Relaxed structures from a DFT study of a Si dangling bond (backed by one Ge, one O and one Si) near the interface of HfO2/SiO2 on Si0.75Ge0.25(001) strained to Si

They can include metastable forms and reference structures, such as a clean host or a free molecule. Learned potentials proposed many of the starting structures, and made any amorphous part.

A reaction's end (Ge22H6Hf33O130Si100), relaxed in r2SCAN:
291
Lattice="10.8885 0 0 0 10.8885 0 1.0626 -0.3853 38.1647" pbc="T T T"
O 2.821 2.749 0.078
O 8.29 8.118 0.127
Si 4.027 3.847 0.224
Si 9.454 9.255 0.202
Si 1.572 1.733 0.325
Si 1.976 7.041 0.292
Si 4.047 9.372 0.278
Si 7.183 6.964 0.401
Si 7.48 1.786 0.485
Si 9.12 3.554 0.484
Ge 2.803 0.039 1.537
Si 0.221 8.12 1.497
Si 8.49 0.034 1.633
Si 5.654 2.756 1.606
Si 3.046 5.489 1.637
Ge 5.564 8.162 1.628
Ge 8.279 5.371 1.73
Ge 10.932 2.735 1.762
Si 4.27 1.356 2.933
Ge 1.533 4.191 2.993
Si 9.785 6.77 2.957
Si 1.496 9.503 2.967
Ge 6.996 9.595 2.966
Si 6.892 4.072 3.132
Si 4.311 6.787 3.107
Si 9.742 1.273 3.172
Ge 8.378 8.138 4.342
Si 5.588 0.021 4.368
Ge 2.907 2.715 4.352
Si 8.32 2.692 4.424
Si 0.176 5.485 4.429
Si 2.886 8.179 4.366
Si 5.625 5.452 4.51
Si 0.233 10.821 4.466
Si 6.949 1.345 5.749
Si 1.54 6.83 5.749
Si 1.564 1.346 5.797
Si 4.232 4.083 5.78
Si 9.709 4.073 5.774
Si 7.017 6.809 5.818
Si 4.261 9.528 5.763
Si 9.715 9.496 5.77
Ge 8.328 -0.023 7.131
Ge 5.584 2.694 7.139
Si 2.941 0.021 7.16
Si 11.072 2.708 7.153
Si 8.384 5.448 7.164
Ge 2.877 5.458 7.156
Ge 11.042 8.121 7.165
Si 5.631 8.172 7.159
Si 9.711 1.342 8.516
Si 1.514 4.08 8.544
Ge 6.973 4.095 8.533
Si 4.288 6.797 8.535
Ge 1.546 9.541 8.531
Si 4.266 1.349 8.584
Si 9.697 6.771 8.595
Si 6.981 9.51 8.559
Si 5.662 0.003 9.931
Si 11.011 -0.03 9.899
Ge 8.331 2.67 9.937
Si 2.917 2.768 9.899
Si 5.6 5.443 9.932
Si 11.067 5.42 9.949
Ge 2.937 8.152 9.948
Si 8.331 8.152 9.939
Si 1.523 1.361 11.124
Si 9.67 4.079 11.277
Si 1.536 6.784 11.32
Si 6.947 6.799 11.281
Si 4.341 9.539 11.288
Si 9.675 9.508 11.343
Si 6.978 1.315 11.391
Si 4.279 4.094 11.351
Ge 2.923 0.08 12.513
Ge 11.02 2.616 12.535
Si 5.631 2.706 12.748
Ge 8.288 5.432 12.679
Si 2.951 5.518 12.702
Si 11.069 8.148 12.683
Ge 5.649 8.163 12.748
Si 8.316 -0.063 12.785
Ge 1.543 4.028 13.854
Si 1.623 9.571 13.894
Si 4.269 1.308 14.069
Si 9.738 1.272 14.065
Si 9.704 6.784 14.056
Si 6.941 4.066 14.161
Si 4.204 6.898 14.202
Ge 7.021 9.485 14.341
Si 2.631 2.491 15.223
Si 10.869 5.119 15.198
Si 0.53 0.166 15.32
Si 8.653 2.902 15.314
Si 3.258 8.78 15.385
Si 5.06 10.409 15.395
Si 5.809 5.735 15.451
Si 8.237 7.791 15.626
O 1.552 1.374 15.732
H 11.148 8.116 15.676
O 9.771 4.024 15.779
O 7.045 6.713 15.895
H 0.623 7.549 15.987
H 0.757 5.675 16.323
O 3.046 3.299 16.57
O 8.132 2.145 16.668
H 5.305 -0.04 16.799
O 11.197 10.281 16.758
O 5.08 5.406 16.874
O 2.524 8.717 16.889
O 8.889 8.055 17.12
Si 1.279 9.383 17.726
O 6.454 3.549 18.028
Si 2.578 3.367 18.117
Si 7.833 2.708 18.157
O 1.052 3.956 18.236
O 10.045 5.91 18.159
Si 5.292 4.645 18.276
Si 9.783 7.497 18.367
O 11.21 8.264 18.408
O 9.203 3.469 18.629
O 2.674 1.888 18.738
O 3.807 4.208 18.794
Si 10.487 4.479 18.803
O 1.94 10.262 18.909
O 7.421 1.517 19.145
O 5.93 5.564 19.449
Si 2.058 0.773 19.714
O 8.99 7.73 19.793
O 0.562 1.311 20.076
O 6.655 10.074 20.147
Si 7.52 0.55 20.422
O 10.701 4.713 20.378
O 9.12 0.268 20.589
Si 6.366 5.184 20.965
O 2.929 0.594 21.056
Si 10.374 1.041 21.224
O 7.81 4.529 21.241
Si 9.18 7.987 21.387
Hf 5.981 8.801 21.473
O 5.262 4.153 21.598
O 6.361 6.658 21.666
O 10.346 8.954 21.748
O 7.07 1.204 21.821
O 3.233 5.756 21.824
Hf 9.697 4.462 21.992
O 4.129 8.23 22.045
O 10.004 2.416 22.077
O 9.306 6.577 22.241
O 7.838 8.566 22.214
O 2.829 3.142 22.341
O 1.53 7.695 22.309
Si 3.868 4.364 22.357
O 11.022 0.279 22.502
Si 2.993 7.183 22.53
O 5.376 10.274 22.741
Hf 3.132 1.034 22.97
O 11.273 4.813 23.307
Hf 0.672 9.231 23.286
Hf 7.561 6.631 23.49
O 2.564 9.951 23.454
Hf 6.56 0.844 23.706
O 4.888 1.96 23.754
O 1.566 1.81 23.902
O 3.82 4.603 24.013
O 6.449 5.005 23.978
Hf 10.412 1.535 24.126
O 8.839 4.858 24.11
O 8.386 1.976 24.177
O 3.325 7.205 24.206
O 5.861 7.611 24.2
Hf 1.825 3.825 24.336
Hf 4.418 9.187 24.285
O 11.44 7.822 24.819
Hf 10.408 6.027 24.894
O 8.707 7.444 24.948
O 10.612 10.592 24.895
Hf 5.02 5.92 25.144
O 6.198 10.139 25.056
O 3.696 0.335 25.218
Hf 7.482 3.602 25.173
O 10.976 3.072 25.421
O 1.358 5.476 25.629
O 6.56 1.663 25.717
Hf 4.524 2.194 25.893
O 2.697 3.005 26.06
O 5.568 4.007 26.089
Hf 2.135 7.311 26.168
O 3.695 8.767 26.189
O 6.679 6.262 26.484
O 3.738 6.017 26.667
O 8.58 9.757 26.685
O 9.767 5.984 26.768
Hf 6.795 -0.258 26.922
Hf 8.276 7.575 26.944
Hf 10.499 10.409 26.948
O 1.433 0.765 27.005
O 1.258 9.109 27.028
O 7.975 3.747 27.066
Hf 2.997 10.464 27.064
O 9.901 1.442 27.189
Hf 0.916 2.705 27.315
O 4.67 0.873 27.515
O 6.472 8.801 27.717
Hf 6.487 4.902 28.05
O 1.923 6.893 28.23
O 9.95 7.932 28.181
O 7.246 1.117 28.355
O 10.368 3.901 28.361
Hf 8.854 2.482 28.536
O 2.218 3.778 28.477
O 4.883 3.647 28.603
Hf 3.353 5.459 28.649
O 7.999 6.159 28.708
Hf 9.931 5.841 28.91
O 5.2 6.37 29.006
O 2.746 9.709 29.025
O 10.596 10.321 29.032
Hf 11.698 8.498 29.137
Hf 5.576 1.865 29.363
O 0.901 1.853 29.504
Hf 5.741 8.31 29.547
O 7.275 3.454 29.561
O 5.388 10.467 29.819
O 3.706 1.491 30.053
O 11.045 6.921 30.272
O 9.255 1.867 30.431
Hf 2.334 2.953 30.355
O 2.884 5.096 30.536
O 7.357 8.182 30.524
Hf 10.876 0.475 30.742
Hf 3.585 10.346 30.677
O 9.511 4.652 30.892
O 4.376 8.451 31.044
O 0.892 9.345 31.045
O 5.825 2.49 31.395
Hf 7.904 3.227 31.551
O 1.923 0.839 31.756
O 1.028 3.672 31.805
Si 10.549 4.487 32.11
Si 7.683 8.385 32.093
O 3.474 3.362 32.227
O 7.046 4.912 32.223
Hf 11.136 7.851 32.298
O 9.854 0.075 32.431
O 2.364 7.195 32.416
O 9.144 7.824 32.361
O 7.434 9.934 32.46
Hf 2.485 5.166 32.612
Si 4.805 2.584 32.669
O 7.778 1.687 32.783
O 11.206 5.795 32.779
O 6.471 7.573 32.91
O 3.187 9.819 32.856
O 4.237 1.099 33.038
Si 8.38 0.226 33.073
Si 2.723 0.457 33.144
O 4.694 5.924 33.091
Hf 4.025 7.932 33.116
O 9.726 3.566 33.206
Si 6.344 5.919 33.239
O 5.413 3.304 34.002
O 11.169 8.702 34.09
O 1.895 0.761 34.46
O 2.41 5.165 34.573
O 8.233 0.039 34.696
O 7.154 5.816 34.653
Si 9.947 3.411 34.868
O 3.386 7.579 34.972
O 11.476 2.864 35.204
O 8.757 2.482 35.408
O 9.607 4.89 35.411
O 9.229 7.446 35.393
O 3.457 2.523 35.477
Si 5.084 2.777 35.527
Si 10.728 8.113 35.518
Si 1.925 1.943 35.58
Si 8.458 6.036 35.609
Si 2.409 6.416 35.596
Si 7.774 1.214 35.705
O 6.162 1.542 35.658
O 11.79 6.947 35.876
O 5.419 3.767 36.782
O 10.788 9.185 36.77
O 1.828 1.251 37.041
O 2.816 5.837 37.064
O 7.844 5.957 37.11
O 8.095 0.746 37.209
H 5.764 9.559 37.236
H 10.682 3.605 37.331
O 3.995 7.889 37.967

A reaction's end (Ge22H6Hf33O130Si100), relaxed in HSE06:
291
Lattice="10.8885 0 0 0 10.8885 0 1.0626 -0.3853 38.1647" pbc="T T T"
O 2.845 2.758 0.104
Si 4.048 3.854 0.237
O 8.317 8.132 0.153
Si 9.48 9.265 0.214
Si 1.599 1.74 0.341
Si 2.001 7.062 0.3
Si 4.07 9.39 0.289
Si 7.207 6.981 0.414
Si 7.498 1.797 0.505
Si 9.134 3.561 0.506
Si 0.247 8.135 1.509
Si 8.515 0.046 1.642
Ge 2.829 0.053 1.556
Si 5.675 2.771 1.623
Si 3.07 5.505 1.64
Ge 5.587 8.179 1.639
Ge 8.302 5.386 1.746
Ge 0.065 2.748 1.773
Si 4.296 1.372 2.948
Ge 1.556 4.211 2.997
Si 9.812 6.786 2.966
Si 1.519 9.518 2.978
Ge 7.02 9.612 2.975
Si 6.912 4.087 3.144
Si 4.335 6.8 3.115
Si 9.765 1.285 3.18
Ge 8.404 8.155 4.348
Si 5.614 0.039 4.377
Ge 2.93 2.735 4.358
Si 8.345 2.708 4.426
Si 0.202 5.504 4.437
Si 2.913 8.196 4.369
Si 5.649 5.47 4.519
Si 0.259 10.838 4.473
Si 1.587 1.365 5.803
Si 6.976 1.365 5.752
Si 4.256 4.104 5.784
Si 9.733 4.091 5.774
Si 7.042 6.827 5.824
Si 1.568 6.852 5.751
Si 4.286 9.546 5.766
Si 9.742 9.515 5.774
Ge 8.357 0 7.131
Ge 5.611 2.716 7.14
Si 2.967 0.041 7.159
Si 0.206 2.73 7.153
Ge 2.904 5.481 7.158
Si 8.412 5.467 7.164
Ge 11.072 8.144 7.166
Si 5.657 8.193 7.159
Si 9.737 1.368 8.519
Si 1.536 4.104 8.539
Ge 6.999 4.118 8.535
Si 4.317 6.82 8.538
Ge 1.573 9.566 8.537
Si 4.29 1.37 8.579
Si 9.729 6.789 8.589
Si 7.009 9.53 8.553
Si 5.691 0.026 9.917
Si 11.037 0.001 9.9
Ge 8.358 2.696 9.942
Si 2.94 2.795 9.885
Si 11.096 5.442 9.947
Si 5.631 5.47 9.933
Si 8.366 8.173 9.923
Ge 2.963 8.173 9.952
Si 1.547 1.4 11.119
Si 4.296 4.12 11.335
Si 9.701 4.108 11.28
Si 1.561 6.802 11.325
Si 6.994 6.823 11.27
Si 9.699 9.53 11.329
Si 4.38 9.562 11.275
Si 6.995 1.336 11.383
Ge 2.962 0.113 12.484
Ge 11.053 2.654 12.545
Si 5.639 2.732 12.726
Si 2.986 5.542 12.703
Ge 8.326 5.463 12.688
Ge 5.705 8.194 12.724
Si 11.089 8.174 12.675
Si 8.337 -0.046 12.764
Ge 1.559 4.08 13.881
Si 1.661 9.599 13.851
Si 9.755 1.283 14.04
Si 4.282 1.342 14.054
Si 6.949 4.087 14.133
Si 9.736 6.831 14.077
Si 4.268 6.938 14.167
Ge 7.05 9.517 14.332
H 1.535 7.05 14.83
Si 2.63 2.499 15.218
Si 10.84 5.132 15.232
Si 0.547 0.164 15.275
Si 8.628 2.888 15.28
Si 3.305 8.818 15.33
Si 5.84 5.755 15.439
Si 5.088 10.452 15.376
H 1.604 6.83 15.545
Si 8.255 7.82 15.623
O 1.554 1.373 15.709
O 9.725 4.023 15.724
O 7.071 6.733 15.88
H 0.624 5.606 16.446
O 8.112 2.141 16.64
O 3.043 3.286 16.575
O 11.202 10.236 16.683
H 5.339 0.004 16.777
O 2.535 8.715 16.813
O 5.117 5.397 16.857
O 8.907 8.058 17.116
Si 1.296 9.368 17.658
O 6.459 3.531 18.039
Si 7.841 2.693 18.136
Si 2.579 3.368 18.118
O 1.059 3.964 18.245
O 10.023 5.901 18.198
Si 5.306 4.638 18.262
O 11.252 8.221 18.32
Si 9.805 7.495 18.353
O 9.213 3.452 18.596
O 2.666 1.894 18.746
O 3.818 4.21 18.773
Si 10.486 4.465 18.808
O 1.937 10.262 18.843
O 7.451 1.495 19.123
O 5.938 5.554 19.441
Si 2.047 0.753 19.686
O 9.043 7.77 19.785
O 11.436 1.267 20.057
O 6.653 10.071 20.135
Si 7.519 0.542 20.41
O 10.692 4.672 20.382
O 9.113 0.251 20.609
O 2.911 0.573 21.031
Si 6.364 5.179 20.959
Si 10.375 1.023 21.223
O 7.802 4.524 21.249
Si 9.19 7.984 21.386
Hf 5.982 8.791 21.456
O 5.255 4.16 21.593
O 6.358 6.652 21.657
O 7.057 1.203 21.8
O 3.228 5.76 21.834
O 10.341 8.943 21.797
Hf 9.689 4.449 21.997
O 4.139 8.226 22.043
O 10.012 2.4 22.072
O 9.3 6.564 22.22
O 7.837 8.547 22.194
O 2.835 3.147 22.337
O 1.543 7.707 22.318
Si 3.868 4.37 22.357
O 11.034 0.275 22.501
Si 3.002 7.19 22.537
O 5.403 10.253 22.74
Hf 3.121 1.035 22.94
O 11.261 4.801 23.313
Hf 0.689 9.236 23.303
Hf 7.562 6.629 23.482
O 2.586 9.957 23.45
Hf 6.565 0.843 23.688
O 4.877 1.933 23.737
O 1.571 1.817 23.887
O 3.825 4.601 24.011
O 6.455 5.005 23.987
Hf 10.423 1.54 24.118
O 8.838 4.861 24.108
O 8.391 1.979 24.17
O 3.336 7.21 24.208
O 5.867 7.603 24.206
Hf 1.829 3.828 24.339
Hf 4.433 9.19 24.29
O 11.448 7.824 24.829
Hf 10.411 6.029 24.892
O 8.713 7.433 24.941
O 10.629 10.607 24.9
O 6.208 10.15 25.057
O 3.701 0.328 25.233
Hf 7.483 3.604 25.179
Hf 5.029 5.914 25.152
O 10.991 3.062 25.423
O 1.362 5.481 25.619
O 6.559 1.672 25.691
Hf 4.523 2.183 25.871
O 2.7 3.004 26.055
O 5.571 4.004 26.094
Hf 2.144 7.311 26.174
O 3.697 8.77 26.189
O 6.685 6.262 26.491
O 3.742 6.021 26.671
O 8.598 9.76 26.683
O 9.773 5.99 26.767
Hf 6.815 -0.251 26.917
Hf 8.289 7.573 26.942
O 1.447 0.767 27.021
O 1.271 9.115 27.037
Hf 10.516 10.42 26.954
O 7.973 3.747 27.073
Hf 3.009 10.464 27.076
O 9.919 1.449 27.206
Hf 0.926 2.704 27.323
O 4.681 0.892 27.512
O 6.495 8.816 27.724
Hf 6.5 4.912 28.06
O 1.931 6.893 28.23
O 9.965 7.926 28.181
O 7.251 1.132 28.344
O 10.375 3.907 28.363
Hf 8.863 2.491 28.542
O 2.231 3.777 28.482
O 4.898 3.673 28.631
Hf 3.368 5.461 28.655
O 8.014 6.167 28.707
Hf 9.946 5.851 28.908
O 5.207 6.39 29.008
O 2.762 9.709 29.038
O 10.611 10.32 29.033
Hf 0.821 8.502 29.139
Hf 5.586 1.874 29.363
O 0.912 1.86 29.522
O 7.288 3.458 29.571
Hf 5.761 8.326 29.554
O 5.396 10.475 29.81
O 3.722 1.499 30.061
O 11.054 6.928 30.273
O 9.258 1.861 30.429
Hf 2.348 2.961 30.364
O 2.886 5.096 30.538
O 7.372 8.208 30.537
Hf 10.884 0.476 30.745
Hf 3.603 10.358 30.685
O 9.535 4.637 30.917
O 0.893 9.347 31.046
O 4.407 8.474 31.058
O 5.847 2.485 31.406
Hf 7.921 3.229 31.561
O 1.939 0.834 31.763
O 1.057 3.675 31.825
Si 10.577 4.482 32.13
Si 7.709 8.399 32.102
O 3.504 3.377 32.223
O 7.068 4.912 32.247
Hf 11.155 7.853 32.304
O 9.874 0.088 32.439
O 2.393 7.202 32.421
O 9.167 7.836 32.361
O 7.462 9.942 32.484
Hf 2.511 5.176 32.619
Si 4.823 2.587 32.674
O 7.809 1.696 32.796
O 11.236 5.799 32.775
O 6.503 7.58 32.917
O 3.209 9.829 32.861
O 4.245 1.108 33.039
Si 8.406 0.237 33.089
O 4.729 5.942 33.105
Hf 4.052 7.942 33.124
Si 2.738 0.462 33.151
O 9.77 3.572 33.238
Si 6.376 5.931 33.254
O 5.423 3.297 34.013
O 11.184 8.7 34.098
O 1.916 0.772 34.467
O 2.438 5.19 34.579
O 8.261 0.053 34.711
O 7.186 5.834 34.666
Si 9.981 3.416 34.897
O 3.417 7.598 34.979
O 11.507 2.869 35.239
O 8.794 2.482 35.428
O 9.626 4.891 35.437
O 9.262 7.446 35.411
O 3.483 2.516 35.495
Si 5.107 2.773 35.539
Si 10.756 8.12 35.53
Si 1.952 1.94 35.599
Si 8.485 6.044 35.627
Si 2.442 6.437 35.602
Si 7.803 1.224 35.721
O 6.193 1.55 35.665
O 11.826 6.966 35.886
O 5.44 3.76 36.795
O 10.812 9.188 36.783
O 1.865 1.242 37.056
O 2.847 5.864 37.071
O 7.868 5.976 37.125
O 8.112 0.765 37.228
H 5.785 9.578 37.249
H 10.686 3.608 37.35
O 4.014 7.914 37.984

A reaction's end (Ge22H6Hf33O130Si100), relaxed in HSE06:
291
Lattice="10.8885 0 0 0 10.8885 0 1.0626 -0.3853 38.1647" pbc="T T T"
O 2.847 2.758 0.105
Si 4.05 3.854 0.237
O 8.318 8.134 0.154
Si 9.482 9.266 0.215
Si 1.601 1.741 0.342
Si 2.003 7.062 0.3
Si 4.072 9.39 0.291
Si 7.209 6.982 0.414
Si 7.501 1.798 0.505
Si 9.137 3.562 0.506
Si 0.25 8.135 1.51
Si 8.518 0.047 1.644
Ge 2.832 0.054 1.558
Si 5.678 2.772 1.624
Si 3.072 5.505 1.641
Ge 5.589 8.179 1.64
Ge 8.305 5.386 1.746
Ge 0.067 2.748 1.774
Si 4.299 1.372 2.949
Ge 1.559 4.211 2.999
Si 9.815 6.786 2.967
Si 1.522 9.518 2.979
Ge 7.022 9.612 2.976
Si 6.916 4.089 3.144
Si 4.337 6.8 3.117
Si 9.768 1.286 3.183
Ge 8.407 8.156 4.349
Si 5.616 0.039 4.379
Ge 2.933 2.735 4.359
Si 8.349 2.711 4.428
Si 0.204 5.504 4.438
Si 2.915 8.196 4.372
Si 5.652 5.47 4.52
Si 0.262 10.839 4.474
Si 1.591 1.364 5.804
Si 6.978 1.367 5.753
Si 4.26 4.103 5.785
Si 9.737 4.093 5.779
Si 7.045 6.828 5.825
Si 1.569 6.851 5.754
Si 4.289 9.545 5.769
Si 9.745 9.516 5.774
Ge 8.362 0.004 7.131
Ge 5.612 2.715 7.143
Si 2.97 0.04 7.163
Si 0.212 2.729 7.155
Ge 2.908 5.481 7.159
Si 8.414 5.47 7.168
Ge 11.073 8.144 7.169
Si 5.661 8.193 7.162
Si 9.742 1.369 8.522
Si 1.545 4.1 8.541
Ge 7.001 4.118 8.536
Si 4.321 6.819 8.54
Ge 1.574 9.565 8.539
Si 4.294 1.367 8.585
Si 9.728 6.794 8.597
Si 7.014 9.535 8.552
Si 5.699 0.026 9.923
Si 11.04 0 9.905
Ge 8.362 2.697 9.943
Si 2.946 2.79 9.895
Si 11.101 5.44 9.941
Si 5.632 5.467 9.936
Si 8.365 8.186 9.931
Ge 2.967 8.173 9.952
Si 1.551 1.394 11.128
Si 4.308 4.111 11.346
Si 9.707 4.111 11.276
Si 1.566 6.795 11.318
Si 6.987 6.834 11.267
Si 9.7 9.541 11.344
Si 4.384 9.562 11.277
Si 7.006 1.338 11.389
Ge 2.973 0.111 12.495
Ge 11.047 2.649 12.545
Si 5.661 2.73 12.744
Si 2.981 5.527 12.698
Ge 8.34 5.488 12.668
Ge 5.688 8.185 12.736
Si 11.099 8.169 12.664
Si 8.342 -0.028 12.79
Si 1.665 9.576 13.84
Ge 1.562 4.062 13.876
Si 4.297 1.334 14.07
Si 9.761 1.311 14.077
Si 6.985 4.117 14.119
Si 9.744 6.849 14.069
Si 4.248 6.904 14.177
Ge 7.038 9.514 14.335
Si 2.638 2.489 15.225
Si 10.907 5.2 15.217
Si 0.563 0.145 15.254
Si 8.68 2.98 15.302
Si 3.272 8.76 15.336
Si 5.853 5.754 15.44
Si 5.06 10.411 15.38
Si 8.256 7.833 15.623
O 1.595 1.328 15.705
O 9.799 4.096 15.775
O 7.073 6.745 15.884
H 0.776 5.805 16.331
O 8.051 2.274 16.631
O 3.019 3.292 16.582
O 11.219 10.159 16.626
H 5.299 -0.056 16.79
O 2.514 8.628 16.819
O 5.136 5.379 16.855
O 8.904 8.092 17.116
H 10.253 1.112 17.639
H 10.567 1.778 17.57
Si 1.302 9.344 17.65
Si 2.541 3.398 18.12
O 6.37 3.499 18.147
Si 7.795 2.735 18.157
O 1.007 3.968 18.221
O 10.032 5.938 18.155
Si 5.261 4.66 18.286
Si 9.794 7.524 18.356
O 11.235 8.257 18.372
O 9.136 3.541 18.625
O 2.652 1.936 18.77
O 3.752 4.279 18.772
Si 10.451 4.507 18.799
O 1.96 10.29 18.788
O 7.489 1.472 19.093
O 5.904 5.592 19.448
Si 2.057 0.755 19.677
O 9.021 7.766 19.787
O 0.56 1.244 20.079
O 6.653 10.072 20.127
Si 7.522 0.541 20.399
O 10.678 4.717 20.37
O 9.112 0.244 20.617
O 2.927 0.559 21.017
Si 6.355 5.193 20.956
Si 10.373 1.018 21.23
O 7.794 4.537 21.241
Si 9.183 7.987 21.387
Hf 5.98 8.795 21.45
O 5.252 4.165 21.586
O 6.354 6.66 21.665
O 7.05 1.211 21.782
O 3.224 5.761 21.832
O 10.342 8.94 21.79
Hf 9.683 4.454 21.988
O 4.138 8.228 22.047
O 10.014 2.406 22.063
O 9.295 6.569 22.225
O 7.833 8.556 22.196
O 2.834 3.145 22.325
O 1.542 7.708 22.317
Si 3.864 4.37 22.351
O 11.021 0.271 22.513
Si 3.001 7.19 22.536
O 5.401 10.255 22.733
Hf 3.12 1.034 22.928
O 11.256 4.799 23.307
Hf 0.686 9.234 23.302
O 2.582 9.96 23.445
Hf 7.558 6.631 23.484
Hf 6.564 0.847 23.675
O 4.873 1.931 23.728
O 1.569 1.818 23.878
O 3.822 4.598 24.006
O 6.451 5.005 23.985
Hf 10.421 1.54 24.121
O 8.835 4.862 24.104
O 8.39 1.98 24.161
O 3.334 7.209 24.207
O 5.864 7.603 24.212
Hf 1.826 3.828 24.333
Hf 4.431 9.191 24.286
O 11.446 7.825 24.828
Hf 10.409 6.029 24.887
O 8.712 7.435 24.941
O 10.63 10.609 24.905
O 6.209 10.154 25.047
O 3.699 0.326 25.23
Hf 7.48 3.604 25.176
Hf 5.024 5.912 25.151
O 10.991 3.063 25.422
O 1.36 5.481 25.612
O 6.557 1.675 25.68
Hf 4.52 2.182 25.863
O 2.698 3.003 26.05
O 5.567 4.003 26.092
Hf 2.142 7.311 26.173
O 3.695 8.769 26.185
O 6.685 6.261 26.489
O 3.739 6.02 26.67
O 8.597 9.76 26.681
O 9.772 5.991 26.764
Hf 6.814 -0.25 26.91
Hf 8.289 7.574 26.941
O 1.447 0.767 27.023
O 1.27 9.115 27.037
Hf 10.515 10.42 26.956
O 7.971 3.747 27.07
Hf 3.009 10.464 27.073
O 9.919 1.449 27.204
Hf 0.927 2.705 27.321
O 4.681 0.894 27.507
O 6.492 8.819 27.719
Hf 6.5 4.913 28.059
O 1.929 6.892 28.228
O 9.965 7.927 28.179
O 7.25 1.134 28.337
O 10.375 3.907 28.36
Hf 8.862 2.491 28.539
O 2.232 3.777 28.48
O 4.898 3.676 28.633
Hf 3.368 5.462 28.654
O 8.015 6.168 28.706
Hf 9.947 5.852 28.905
O 5.207 6.392 29.006
O 2.763 9.708 29.036
O 10.611 10.32 29.034
Hf 0.822 8.502 29.138
Hf 5.586 1.875 29.361
O 0.912 1.861 29.522
O 7.289 3.458 29.569
Hf 5.761 8.329 29.551
O 5.396 10.478 29.809
O 3.722 1.5 30.058
O 11.054 6.929 30.272
O 9.257 1.86 30.427
Hf 2.349 2.962 30.363
O 2.884 5.097 30.537
O 7.373 8.211 30.534
Hf 10.885 0.477 30.745
Hf 3.602 10.359 30.684
O 9.537 4.636 30.916
O 0.896 9.348 31.046
O 4.408 8.475 31.057
O 5.849 2.484 31.404
Hf 7.922 3.229 31.559
O 1.941 0.835 31.762
O 1.059 3.675 31.826
Si 10.578 4.483 32.129
Si 7.71 8.4 32.1
O 3.506 3.378 32.221
O 7.07 4.912 32.246
Hf 11.157 7.854 32.303
O 9.875 0.089 32.439
O 2.395 7.203 32.421
O 9.168 7.838 32.358
O 7.463 9.943 32.483
Hf 2.512 5.176 32.618
Si 4.825 2.588 32.673
O 7.81 1.697 32.796
O 11.237 5.8 32.774
O 6.505 7.581 32.915
O 3.21 9.83 32.861
O 4.246 1.109 33.038
Si 8.407 0.238 33.088
O 4.731 5.943 33.104
Hf 4.053 7.943 33.123
Si 2.739 0.463 33.151
O 9.772 3.572 33.238
Si 6.378 5.932 33.252
O 5.425 3.298 34.012
O 11.185 8.701 34.097
O 1.918 0.773 34.467
O 2.44 5.191 34.579
O 8.262 0.053 34.71
O 7.188 5.835 34.665
Si 9.983 3.417 34.897
O 3.419 7.599 34.978
O 11.509 2.869 35.24
O 8.796 2.482 35.428
O 9.627 4.891 35.438
O 9.265 7.446 35.411
O 3.485 2.516 35.496
Si 5.109 2.774 35.539
Si 10.758 8.121 35.53
Si 1.954 1.94 35.6
Si 8.487 6.045 35.627
Si 2.445 6.438 35.601
Si 7.806 1.224 35.721
O 6.196 1.551 35.665
O 11.828 6.967 35.886
O 5.442 3.76 36.795
O 10.814 9.189 36.783
O 1.868 1.243 37.056
O 2.85 5.865 37.07
O 7.869 5.978 37.125
O 8.114 0.766 37.228
H 5.787 9.579 37.251
H 10.69 3.608 37.35
O 4.016 7.915 37.984
